Relaxed structures from a DFT study of Ti(NMe2)4 adsorbed on bare NiSi(010), in the setting Pnma, whose b is the shortest axis

They can include metastable forms and reference structures, such as a clean host or a free molecule. Learned potentials proposed many of the starting structures, and made any amorphous part.

A slab (C8H24N4Ni80Si80Ti), relaxed in r2SCAN+rVV10 with the first 64 atoms held:
197
Lattice="15.057 0 0 -1.2938 15.0013 0 0 0 31" pbc="T T F"
Si 0.959 0.353 5
Si 8.488 0.353 5
Si 4.033 0.986 5
Si 11.562 0.986 5
Ni 6.283 1.199 5
Ni 13.811 1.199 5
Ni 0.978 2.612 5
Ni 8.506 2.612 5
Si 4.4 4.103 5
Si 11.929 4.103 5
Si -0.054 4.736 5
Si 7.474 4.736 5
Ni 2.195 4.949 5
Ni 9.724 4.949 5
Ni 4.419 6.363 5
Ni 11.947 6.363 5
Si 0.312 7.853 5
Si 7.841 7.853 5
Si 3.386 8.487 5
Si 10.915 8.487 5
Ni 5.636 8.699 5
Ni 13.165 8.699 5
Ni 0.331 10.113 5
Ni 7.859 10.113 5
Si 3.753 11.604 5
Si 11.282 11.604 5
Si -0.701 12.237 5
Si 6.827 12.237 5
Ni 1.548 12.45 5
Ni 9.077 12.45 5
Ni 3.772 13.863 5
Ni 11.3 13.863 5
Ni 2.463 1.138 6.674
Ni 9.991 1.138 6.674
Ni 4.686 2.551 6.674
Ni 12.215 2.551 6.674
Si 6.936 2.764 6.674
Si 14.464 2.764 6.674
Si 2.482 3.398 6.674
Si 10.01 3.398 6.674
Ni 5.904 4.888 6.674
Ni 13.432 4.888 6.674
Ni 0.599 6.302 6.674
Ni 8.127 6.302 6.674
Si 2.848 6.515 6.674
Si 10.377 6.515 6.674
Si 5.922 7.148 6.674
Si 13.451 7.148 6.674
Ni 1.816 8.639 6.674
Ni 9.344 8.639 6.674
Ni 4.04 10.052 6.674
Ni 11.568 10.052 6.674
Si 6.289 10.265 6.674
Si 13.818 10.265 6.674
Si 1.835 10.898 6.674
Si 9.363 10.898 6.674
Ni 5.257 12.389 6.674
Ni 12.785 12.389 6.674
Ni -0.048 13.802 6.674
Ni 7.48 13.802 6.674
Si 2.201 14.015 6.674
Si 9.73 14.015 6.674
Si 5.275 14.649 6.674
Si 12.804 14.649 6.674
Si 8.368 0.469 8.187
Si 11.709 0.871 8.188
Si 11.791 4.23 8.174
Si 0.092 4.612 8.179
Si 0.178 7.98 8.176
Si 3.516 8.374 8.185
Si 3.623 11.723 8.188
Si 6.965 12.117 8.18
Ni 11.892 6.466 8.34
Ni 5.734 8.661 8.342
Ni 0.274 10.212 8.349
Ni 9.182 12.401 8.35
Si 1.049 0.292 8.4
Si 3.978 1.071 8.405
Ni 13.936 1.155 8.405
Ni 6.224 1.286 8.386
Ni 1.074 2.556 8.38
Ni 8.445 2.709 8.368
Si 7.389 4.822 8.436
Ni 2.304 4.873 8.418
Ni 9.653 5.036 8.384
Ni 4.503 6.297 8.382
Si 7.93 7.801 8.417
Si 10.845 8.577 8.426
Ni 13.1 8.792 8.366
Ni 7.956 10.061 8.372
Si 11.373 11.537 8.425
Si -0.772 12.316 8.421
Ni 1.483 12.533 8.367
Ni 11.39 13.802 8.35
Ni 3.712 13.961 8.381
Si 4.493 4.015 8.46
Ni 10.018 1.123 9.601
Ni 12.235 2.587 9.59
Ni 13.447 4.897 9.571
Ni 0.573 6.329 9.604
Ni 1.818 8.64 9.604
Ni 4.031 10.067 9.615
Ni 5.28 12.364 9.595
Ni 7.485 13.807 9.607
Si 10.114 3.354 9.892
Si 2.789 6.611 9.875
Si 13.513 7.135 9.9
Si 6.258 10.335 9.903
Si 1.908 10.868 9.899
Si 9.704 14.081 9.904
Si 5.374 14.594 9.88
Si 14.486 2.903 9.987
Ni 2.552 1.106 10.215
Si 6.925 2.694 10.169
Ni 8.126 6.391 10.241
Si 10.43 6.472 10.16
Si 5.868 7.183 10.153
Si 13.858 10.18 10.174
Si 9.294 10.941 10.174
Ni -0.066 13.87 10.22
Si 2.235 13.939 10.191
Si 12.649 14.611 10.179
Si 2.335 3.378 10.266
Ni 5.948 4.88 10.286
Ni 9.425 8.647 10.257
Ni 11.557 10.133 10.262
Ni 12.86 12.36 10.253
Ni 4.631 2.612 10.371
Si 0.594 0.831 11.366
Ni 13.471 1.518 11.449
Ni 8.84 2.331 11.463
Si 12.18 3.769 11.549
Si 7.893 4.477 11.535
Si -0.428 5.058 11.498
Ni 1.903 5.277 11.463
Ni 12.322 6.089 11.519
Ni 4.179 6.706 11.54
Ni 5.335 9.024 11.503
Ni 0.697 9.844 11.522
Ni 8.771 12.792 11.527
Ni 4.147 13.579 11.468
Si 8.721 0.007 11.567
Ni 6.593 0.978 11.569
Si 11.171 1.199 11.581
Ni 10.075 4.763 11.572
Si 0.569 7.531 11.585
Si 7.544 8.212 11.64
Ni 13.501 8.498 11.617
Si 3.024 8.736 11.563
Ni 7.637 10.431 11.601
Si 4.007 11.269 11.576
Si -0.323 11.958 11.63
Ni 1.883 12.24 11.608
Si 6.466 12.454 11.572
Si 4.356 0.696 11.723
Si 4.108 4.46 11.726
Si 11.293 8.223 11.658
Si 10.971 11.952 11.67
Ni 11.026 14.18 11.656
Ni 0.705 3.006 11.942
H 5.961 2.902 13.181
H 0.46 14.896 13.348
N 3.717 0.724 13.511
H 1.76 13.709 13.47
N 4.323 4.172 13.591
Ti 2.817 2.666 13.827
H 6.398 4.496 13.808
C 1.416 14.691 13.834
C 5.679 3.674 13.902
H 3.208 5.95 13.905
N 0.83 3.016 13.954
H 13.861 2.447 14.085
H 4.957 6.136 14.081
H -0.07 1.11 14.243
H 5.729 1.061 14.158
H 1.443 5.034 14.192
H 3.901 14.388 14.235
C 4.109 5.469 14.285
C 4.881 0.423 14.396
H -0.276 4.774 14.372
C 14.83 2.157 14.506
C 0.705 4.336 14.591
H 5.756 3.264 14.908
H 1.28 14.625 14.913
H 4.591 0.569 15.438
H 4.015 5.337 15.363
H 14.773 2.261 15.594
H 0.828 4.249 15.677
N 3.044 2.553 15.75
H 1.469 1.13 15.858
H 4.647 3.842 16.281
C 2.167 1.662 16.497
C 3.982 3.104 16.709
H 2.757 0.91 17.042
H 1.584 2.214 17.248
H 4.603 2.311 17.154
H 3.442 3.585 17.537

A slab (C8H24N4Ni80Si80Ti), relaxed in r2SCAN+rVV10 with the first 64 atoms held:
197
Lattice="15.057 0 0 -1.2938 15.0013 0 0 0 31" pbc="T T F"
Si 0.959 0.353 5
Si 8.488 0.353 5
Si 4.033 0.986 5
Si 11.562 0.986 5
Ni 6.283 1.199 5
Ni 13.811 1.199 5
Ni 0.978 2.612 5
Ni 8.506 2.612 5
Si 4.4 4.103 5
Si 11.929 4.103 5
Si -0.054 4.736 5
Si 7.474 4.736 5
Ni 2.195 4.949 5
Ni 9.724 4.949 5
Ni 4.419 6.363 5
Ni 11.947 6.363 5
Si 0.312 7.853 5
Si 7.841 7.853 5
Si 3.386 8.487 5
Si 10.915 8.487 5
Ni 5.636 8.699 5
Ni 13.165 8.699 5
Ni 0.331 10.113 5
Ni 7.859 10.113 5
Si 3.753 11.604 5
Si 11.282 11.604 5
Si -0.701 12.237 5
Si 6.827 12.237 5
Ni 1.548 12.45 5
Ni 9.077 12.45 5
Ni 3.772 13.863 5
Ni 11.3 13.863 5
Ni 2.463 1.138 6.674
Ni 9.991 1.138 6.674
Ni 4.686 2.551 6.674
Ni 12.215 2.551 6.674
Si 6.936 2.764 6.674
Si 14.464 2.764 6.674
Si 2.482 3.398 6.674
Si 10.01 3.398 6.674
Ni 5.904 4.888 6.674
Ni 13.432 4.888 6.674
Ni 0.599 6.302 6.674
Ni 8.127 6.302 6.674
Si 2.848 6.515 6.674
Si 10.377 6.515 6.674
Si 5.922 7.148 6.674
Si 13.451 7.148 6.674
Ni 1.816 8.639 6.674
Ni 9.344 8.639 6.674
Ni 4.04 10.052 6.674
Ni 11.568 10.052 6.674
Si 6.289 10.265 6.674
Si 13.818 10.265 6.674
Si 1.835 10.898 6.674
Si 9.363 10.898 6.674
Ni 5.257 12.389 6.674
Ni 12.785 12.389 6.674
Ni -0.048 13.802 6.674
Ni 7.48 13.802 6.674
Si 2.201 14.015 6.674
Si 9.73 14.015 6.674
Si 5.275 14.649 6.674
Si 12.804 14.649 6.674
Si 8.353 0.464 8.19
Si 11.717 0.879 8.191
Si 11.796 4.217 8.179
Si 0.085 4.603 8.181
Si 0.172 7.988 8.169
Si 3.523 8.379 8.18
Si 3.64 11.719 8.192
Si 6.947 12.123 8.193
Ni 11.889 6.456 8.339
Ni 5.739 8.658 8.347
Ni 9.167 12.405 8.348
Si 1.068 0.29 8.428
Si 3.946 1.061 8.446
Ni 13.947 1.159 8.41
Ni 6.213 1.276 8.368
Ni 1.073 2.554 8.384
Ni 8.45 2.703 8.359
Si 4.481 4.035 8.412
Si 7.413 4.814 8.415
Ni 2.299 4.878 8.414
Ni 9.665 5.032 8.374
Ni 4.504 6.306 8.38
Si 7.933 7.796 8.423
Si 10.839 8.568 8.422
Ni 13.091 8.789 8.353
Ni 7.946 10.062 8.367
Ni 0.274 10.219 8.362
Si 11.365 11.55 8.42
Si -0.763 12.33 8.417
Ni 1.497 12.533 8.374
Ni 11.399 13.817 8.387
Ni 3.722 13.951 8.351
Ni 10.007 1.134 9.586
Ni 12.243 2.58 9.62
Ni 13.444 4.883 9.572
Ni 0.567 6.331 9.574
Ni 1.824 8.643 9.591
Ni 4.043 10.065 9.624
Ni 5.277 12.378 9.634
Ni 7.464 13.813 9.622
Si 10.108 3.362 9.897
Si 2.788 6.623 9.879
Si 13.5 7.126 9.889
Si 6.264 10.335 9.916
Si 1.934 10.867 9.899
Si 9.675 14.086 9.887
Si 5.347 14.616 9.915
Si 14.499 2.875 10.006
Ni 4.655 2.602 10.23
Si 6.953 2.671 10.174
Ni 5.982 4.888 10.229
Si 10.423 6.459 10.162
Si 5.877 7.192 10.159
Ni 11.544 10.122 10.239
Si 13.82 10.148 10.16
Si 9.275 10.926 10.167
Ni 12.855 12.396 10.235
Ni -0.042 13.87 10.245
Si 2.268 13.925 10.181
Si 12.796 14.707 10.207
Ni 2.546 1.069 10.337
Si 2.201 3.313 10.293
Ni 8.125 6.379 10.251
Ni 9.418 8.636 10.255
Si 4.042 4.497 11.405
Ni 1.853 5.289 11.429
Si 11.233 1.201 11.502
Ni 8.868 2.343 11.493
Si 14.582 5.078 11.507
Ni 12.311 6.085 11.52
Si 0.557 7.524 11.547
Ni 5.34 9.029 11.523
Ni 0.69 9.825 11.488
Si -0.282 11.919 11.499
Ni 8.778 12.787 11.518
Ni 4.152 13.574 11.541
Ni 11.092 14.17 11.549
Si 8.763 0.017 11.581
Si 4.451 0.703 11.646
Ni 6.644 0.985 11.626
Ni 13.533 1.553 11.556
Si 12.153 3.765 11.574
Si 7.856 4.459 11.602
Ni 10.051 4.762 11.584
Ni 4.194 6.691 11.561
Ni 13.49 8.479 11.619
Si 3.029 8.714 11.559
Ni 7.637 10.426 11.62
Si 4.029 11.253 11.596
Si 10.972 11.955 11.609
Ni 1.909 12.232 11.613
Si 6.477 12.452 11.595
Si 7.547 8.203 11.657
Si 11.281 8.215 11.661
Si 0.679 0.694 11.803
Ni 0.585 3.046 12.011
H 0.928 13.483 13.504
H 12.474 14.319 13.473
N -0.568 14.974 13.534
H 3.133 3.728 13.604
H 13.659 13.016 13.575
H 2.831 0.103 13.825
H 2.757 2.043 13.91
C 13.426 14.029 13.927
N 1.091 3.361 13.97
C 0.707 14.427 14.024
H 1.549 5.421 14.089
C 2.504 3.06 14.209
H 11.158 1.628 14.322
H -0.159 5.048 14.285
H 12.161 0.181 14.404
Ti -0.054 1.771 14.412
C 0.844 4.7 14.521
H 12.31 3.924 14.693
N 13.174 1.992 14.784
C 11.997 1.159 14.854
H 13.336 14.01 15.019
H 0.637 14.229 15.094
H 2.768 3.22 15.259
C 12.925 3.303 15.358
H 13.86 3.834 15.548
H 0.987 4.688 15.61
H 11.688 1.019 15.9
H 2.626 1.233 15.983
N 0.519 1.358 16.227
H 12.411 3.208 16.323
C 1.865 1.209 16.757
H 13.617 1.252 17.012
H 1.965 0.253 17.291
C 14.65 1.16 17.332
H 2.092 2.002 17.483
H 14.784 0.163 17.777
H 14.834 1.889 18.134

A slab (C8H24N4Ni80Si80Ti), relaxed in r2SCAN+rVV10 with the first 64 atoms held:
197
Lattice="15.057 0 0 -1.2938 15.0013 0 0 0 31" pbc="T T F"
Si 0.959 0.353 5
Si 8.488 0.353 5
Si 4.033 0.986 5
Si 11.562 0.986 5
Ni 6.283 1.199 5
Ni 13.811 1.199 5
Ni 0.978 2.612 5
Ni 8.506 2.612 5
Si 4.4 4.103 5
Si 11.929 4.103 5
Si -0.054 4.736 5
Si 7.474 4.736 5
Ni 2.195 4.949 5
Ni 9.724 4.949 5
Ni 4.419 6.363 5
Ni 11.947 6.363 5
Si 0.312 7.853 5
Si 7.841 7.853 5
Si 3.386 8.487 5
Si 10.915 8.487 5
Ni 5.636 8.699 5
Ni 13.165 8.699 5
Ni 0.331 10.113 5
Ni 7.859 10.113 5
Si 3.753 11.604 5
Si 11.282 11.604 5
Si -0.701 12.237 5
Si 6.827 12.237 5
Ni 1.548 12.45 5
Ni 9.077 12.45 5
Ni 3.772 13.863 5
Ni 11.3 13.863 5
Ni 2.463 1.138 6.674
Ni 9.991 1.138 6.674
Ni 4.686 2.551 6.674
Ni 12.215 2.551 6.674
Si 6.936 2.764 6.674
Si 14.464 2.764 6.674
Si 2.482 3.398 6.674
Si 10.01 3.398 6.674
Ni 5.904 4.888 6.674
Ni 13.432 4.888 6.674
Ni 0.599 6.302 6.674
Ni 8.127 6.302 6.674
Si 2.848 6.515 6.674
Si 10.377 6.515 6.674
Si 5.922 7.148 6.674
Si 13.451 7.148 6.674
Ni 1.816 8.639 6.674
Ni 9.344 8.639 6.674
Ni 4.04 10.052 6.674
Ni 11.568 10.052 6.674
Si 6.289 10.265 6.674
Si 13.818 10.265 6.674
Si 1.835 10.898 6.674
Si 9.363 10.898 6.674
Ni 5.257 12.389 6.674
Ni 12.785 12.389 6.674
Ni -0.048 13.802 6.674
Ni 7.48 13.802 6.674
Si 2.201 14.015 6.674
Si 9.73 14.015 6.674
Si 5.275 14.649 6.674
Si 12.804 14.649 6.674
Si 8.348 0.477 8.182
Si 11.7 0.856 8.171
Si 11.806 4.235 8.175
Si 0.085 4.628 8.19
Si 0.184 7.968 8.186
Si 3.512 8.371 8.189
Si 3.63 11.741 8.192
Si 6.956 12.117 8.179
Ni 11.899 6.467 8.342
Ni 5.733 8.66 8.35
Ni 0.275 10.202 8.345
Ni 9.175 12.402 8.342
Ni 11.387 13.795 8.343
Si 1.05 0.294 8.409
Si 3.967 1.075 8.419
Ni 13.916 1.144 8.368
Ni 6.217 1.29 8.387
Ni 1.072 2.561 8.382
Ni 8.436 2.706 8.39
Si 7.392 4.811 8.425
Ni 2.312 4.883 8.399
Ni 9.657 5.034 8.381
Ni 4.507 6.298 8.384
Si 7.927 7.805 8.412
Si 10.85 8.579 8.424
Ni 13.105 8.786 8.365
Ni 7.951 10.065 8.373
Si 11.368 11.533 8.422
Si -0.769 12.31 8.419
Ni 1.485 12.534 8.367
Ni 3.722 13.986 8.404
Si 4.509 4.01 8.467
Ni 10.019 1.113 9.588
Ni 12.21 2.561 9.582
Ni 13.444 4.902 9.613
Ni 0.58 6.322 9.626
Ni 1.82 8.634 9.613
Ni 4.03 10.073 9.605
Ni 5.286 12.41 9.605
Ni 7.473 13.818 9.581
Si 14.407 2.87 9.875
Si 10.123 3.355 9.873
Si 2.795 6.603 9.887
Si 13.522 7.137 9.912
Si 6.246 10.358 9.897
Si 1.903 10.861 9.892
Si 9.704 14.064 9.899
Si 5.375 14.689 10
Ni 2.535 1.135 10.227
Si 6.915 2.544 10.247
Si 2.471 3.435 10.215
Ni 8.133 6.39 10.224
Si 10.436 6.483 10.155
Si 5.865 7.162 10.154
Si 13.858 10.177 10.168
Si 9.302 10.949 10.167
Ni 12.855 12.355 10.246
Ni -0.061 13.849 10.221
Si 2.231 13.968 10.184
Si 12.637 14.61 10.156
Ni 5.955 4.858 10.265
Ni 9.427 8.653 10.251
Ni 11.557 10.132 10.259
Ni 4.652 2.61 10.424
Si 0.583 0.73 11.404
Ni 8.875 2.329 11.431
Si 7.91 4.446 11.417
Ni 13.49 1.53 11.464
Si 12.196 3.774 11.548
Ni 1.932 5.272 11.49
Ni 12.311 6.101 11.523
Ni 5.34 9.019 11.482
Ni 0.695 9.841 11.524
Ni 8.76 12.794 11.529
Ni 4.115 13.59 11.479
Si 7.515 14.989 11.509
Si 11.204 1.21 11.558
Ni 0.742 2.943 11.554
Ni 10.083 4.764 11.554
Si -0.391 4.99 11.568
Ni 4.188 6.702 11.558
Si 0.555 7.521 11.594
Si 7.548 8.206 11.62
Ni 13.497 8.506 11.622
Si 3.028 8.726 11.57
Ni 7.643 10.422 11.583
Si 3.983 11.276 11.559
Si -0.338 11.952 11.637
Ni 1.859 12.251 11.578
Si 6.461 12.432 11.569
Ni 11.029 14.176 11.649
Si 11.29 8.229 11.662
Si 10.972 11.948 11.68
Si 4.345 0.685 11.78
Si 4.188 4.466 11.801
Ni 6.666 0.942 11.948
H 2.385 2.416 13.124
N 3.624 0.749 13.531
N 4.581 4.125 13.662
H 6.697 4.435 13.674
H 5.747 5.917 13.656
H 1.536 1.02 13.791
C 2.463 1.599 13.848
H 2.977 13.76 13.832
H 1.228 13.978 13.836
N 6.981 1.314 13.984
H 9.09 1.464 13.989
Ti 5.163 2.084 14.018
H 8.261 3.011 13.986
C 5.784 4.898 14.064
H 2.505 4.269 14.151
C 2.175 14.423 14.161
H 6.494 14.391 14.329
C 8.216 1.997 14.38
H 3.423 5.745 14.396
C 3.463 4.656 14.493
H 4.748 14.466 14.455
C 6.955 0.012 14.676
H 2.538 2.017 14.853
H 5.839 4.959 15.152
H 2.187 14.497 15.249
H 8.307 2.019 15.472
H 3.626 4.38 15.538
H 7.042 0.155 15.76
N 4.856 2.062 15.932
H 6.675 3.155 16.017
H 3.063 1.042 16.418
C 5.918 2.726 16.674
C 3.904 1.542 16.891
H 5.514 3.548 17.283
H 6.429 2.035 17.359
H 3.499 2.351 17.516
H 4.382 0.822 17.57

A slab (C8H24N4Ni80Si80Ti), relaxed in r2SCAN+rVV10 with the first 64 atoms held:
197
Lattice="15.057 0 0 -1.2938 15.0013 0 0 0 31" pbc="T T F"
Si 0.959 0.353 5
Si 8.488 0.353 5
Si 4.033 0.986 5
Si 11.562 0.986 5
Ni 6.283 1.199 5
Ni 13.811 1.199 5
Ni 0.978 2.612 5
Ni 8.506 2.612 5
Si 4.4 4.103 5
Si 11.929 4.103 5
Si -0.054 4.736 5
Si 7.474 4.736 5
Ni 2.195 4.949 5
Ni 9.724 4.949 5
Ni 4.419 6.363 5
Ni 11.947 6.363 5
Si 0.312 7.853 5
Si 7.841 7.853 5
Si 3.386 8.487 5
Si 10.915 8.487 5
Ni 5.636 8.699 5
Ni 13.165 8.699 5
Ni 0.331 10.113 5
Ni 7.859 10.113 5
Si 3.753 11.604 5
Si 11.282 11.604 5
Si -0.701 12.237 5
Si 6.827 12.237 5
Ni 1.548 12.45 5
Ni 9.077 12.45 5
Ni 3.772 13.863 5
Ni 11.3 13.863 5
Ni 2.463 1.138 6.674
Ni 9.991 1.138 6.674
Ni 4.686 2.551 6.674
Ni 12.215 2.551 6.674
Si 6.936 2.764 6.674
Si 14.464 2.764 6.674
Si 2.482 3.398 6.674
Si 10.01 3.398 6.674
Ni 5.904 4.888 6.674
Ni 13.432 4.888 6.674
Ni 0.599 6.302 6.674
Ni 8.127 6.302 6.674
Si 2.848 6.515 6.674
Si 10.377 6.515 6.674
Si 5.922 7.148 6.674
Si 13.451 7.148 6.674
Ni 1.816 8.639 6.674
Ni 9.344 8.639 6.674
Ni 4.04 10.052 6.674
Ni 11.568 10.052 6.674
Si 6.289 10.265 6.674
Si 13.818 10.265 6.674
Si 1.835 10.898 6.674
Si 9.363 10.898 6.674
Ni 5.257 12.389 6.674
Ni 12.785 12.389 6.674
Ni -0.048 13.802 6.674
Ni 7.48 13.802 6.674
Si 2.201 14.015 6.674
Si 9.73 14.015 6.674
Si 5.275 14.649 6.674
Si 12.804 14.649 6.674
Si 8.344 0.5 8.163
Si 11.691 0.868 8.182
Si 11.807 4.212 8.185
Si 0.086 4.608 8.173
Si 0.191 7.972 8.178
Si 3.545 8.371 8.185
Si 3.607 11.735 8.166
Si 6.983 12.099 8.185
Ni 13.907 1.149 8.35
Ni 2.298 4.905 8.343
Ni 3.697 13.975 8.343
Si 1.042 0.289 8.419
Si 3.951 1.079 8.425
Ni 6.206 1.31 8.363
Ni 1.073 2.551 8.37
Ni 8.443 2.731 8.362
Si 4.497 4.063 8.421
Si 7.409 4.854 8.438
Ni 9.671 5.027 8.359
Ni 4.532 6.323 8.402
Ni 11.915 6.438 8.35
Si 7.933 7.782 8.424
Si 10.879 8.548 8.39
Ni 5.768 8.664 8.387
Ni 13.117 8.778 8.364
Ni 7.961 10.062 8.397
Ni 0.274 10.21 8.361
Si 11.361 11.503 8.429
Si -0.778 12.313 8.422
Ni 9.195 12.373 8.448
Ni 1.475 12.537 8.374
Ni 11.371 13.794 8.386
Ni 5.257 12.405 9.539
Ni 9.992 1.153 9.598
Ni 12.211 2.558 9.61
Ni 13.467 4.86 9.584
Ni 0.596 6.307 9.593
Ni 1.836 8.638 9.582
Ni 4.042 10.091 9.576
Ni 7.435 13.839 9.568
Si 14.433 2.829 9.906
Si 10.099 3.379 9.898
Si 2.802 6.594 9.885
Si 13.54 7.101 9.881
Si 1.929 10.864 9.899
Si 9.64 14.123 9.889
Si 5.321 14.647 9.869
Si 6.271 10.383 9.992
Ni 9.452 8.549 10.142
Ni 2.516 1.154 10.245
Ni 4.67 2.654 10.242
Si 6.953 2.711 10.171
Si 2.393 3.442 10.169
Si 10.458 6.452 10.169
Si 13.82 10.168 10.179
Ni 12.843 12.366 10.237
Si 2.206 13.959 10.163
Si 12.737 14.673 10.167
Ni 5.99 4.938 10.279
Ni 8.151 6.369 10.261
Si 5.988 7.267 10.259
Ni 11.556 10.05 10.27
Ni -0.076 13.875 10.25
Si 8.759 10.643 10.546
Si 10.777 11.957 11.207
Si 8.761 0.073 11.543
Ni 13.503 1.517 11.507
Ni 8.85 2.369 11.495
Ni 1.889 5.3 11.509
Ni 12.357 6.063 11.468
Ni 4.229 6.689 11.531
Ni 5.274 9.055 11.513
Ni 0.673 9.824 11.475
Si 4.082 11.279 11.54
Si 6.319 12.775 11.52
Ni 8.667 12.777 11.45
Ni 4.092 13.623 11.477
Si 0.651 0.711 11.637
Si 4.392 0.74 11.604
Ni 6.606 1.003 11.593
Si 11.21 1.192 11.559
Ni 0.747 2.934 11.608
Si 12.194 3.755 11.566
Si 4.096 4.49 11.601
Si 7.866 4.48 11.607
Ni 10.077 4.753 11.592
Si -0.42 4.964 11.572
Si 0.54 7.504 11.563
Ni 13.464 8.462 11.588
Si 3.004 8.682 11.554
Si -0.307 11.952 11.597
Ni 1.904 12.237 11.596
Ni 11.053 14.145 11.555
Si 11.192 8.21 11.744
Si 7.718 8.508 11.747
Ni 7.072 10.735 12.138
H 9.172 6.557 13.356
N 10.57 8.155 13.485
H 11.205 11.031 13.538
H 10.865 6.041 13.61
C 10.104 6.799 13.864
H 12.29 9.303 14.028
H 6.507 7.345 14.111
N 6.919 10.765 14.136
H 5.432 9.247 14.168
Ti 8.516 9.457 14.192
H 12.439 7.569 14.333
H 6.221 12.75 14.349
C 11.745 8.419 14.357
H 4.816 10.884 14.37
H 10.662 12.463 14.425
H 7.983 12.578 14.379
C 10.895 11.392 14.522
C 5.647 10.214 14.623
C 7.048 12.117 14.693
H 9.938 6.757 14.941
N 9.758 10.653 15.006
H 7.337 6.167 15.13
C 6.912 7.181 15.112
H 11.756 11.298 15.2
N 7.928 8.164 15.449
H 11.409 8.579 15.385
H 5.677 10.096 15.715
H 6.08 7.21 15.829
H 7.001 12.089 15.788
C 9.431 11.057 16.363
H 9.327 12.146 16.437
H 8.49 10.612 16.697
C 8.456 7.92 16.775
H 8.767 6.871 16.877
H 9.323 8.545 16.981
H 10.22 10.749 17.063
H 7.699 8.107 17.55
